Computed properties of Ag3ZnIn8 (Pm-3m)

The starting structure is a guess, made by putting other elements into another crystal's structure, and relaxing or resizing it with learned potentials.

Structure relaxed by r2SCAN in our DFT code. Relaxed separately: PBEsol (our DFT code) and the machine-learned potential PET-OMat-S.

Computing times, on virtual CPUs of a shared AMD EPYC server
Method | k-points | One run
r2SCAN (our DFT code) | 5×5×5 | 29 s on 1 CPU
r2SCAN (VASP) | 5×5×5 | not given
PBEsol (our DFT code) | 5×5×5 | 22 s on 1 CPU
TASK (VASP) | 5×5×5 | not given
r2SCAN+D4 (our DFT code) | 5×5×5 | 25 s on 1 CPU
HSE06 (our DFT code) | 5×5×5 | 40 s on 8 CPUs
PET-OMat-S | n/a | under 1 s on 1 CPU
One run is the wall time to compute the 12-atom cell from scratch, at fixed geometry with those k-points, plus any analysis of its bands, orbitals and charges, which differs between methods.

The density of states is a broadened average over interpolated bands, and can be 20% or more from the value at the Fermi level itself.

The crystal is cubic (Pm-3m). Its primitive cell in POSCAR format:
Ag3ZnIn8
1.0
6.578 0 0
0 6.578 0
0 0 6.578
Zn Ag In
1 3 8
Direct
0 0 0
0 0.5 0.5
0.5 0 0.5
0.5 0.5 0
0.248 0.248 0.248
0.752 0.752 0.752
0.752 0.248 0.248
0.248 0.752 0.752
0.752 0.752 0.248
0.248 0.248 0.752
0.248 0.752 0.248
0.752 0.248 0.752

Formation energy (eV/atom): r2SCAN gives −0.047, PBEsol gives −0.017, PET-OMat-S gives −0.024
Volume per atom (Å³): r2SCAN gives 23.72, PBEsol gives 23.25, PET-OMat-S gives 25.04
Bulk modulus (GPa): PBEsol gives 58, PET-OMat-S gives 39
Density of states within 0.4 eV of E_F (states/eV per atom): r2SCAN gives 0.37, PBEsol gives 0.39
Highest phonon at Γ (cm⁻¹): PBEsol gives 158, PET-OMat-S gives 142

It has no band gap in r2SCAN, and the states at the Fermi level are mainly In p and In s. It has none in HSE06 either.

At 0 K, PBEsol finds no imaginary vibration at the zone centre.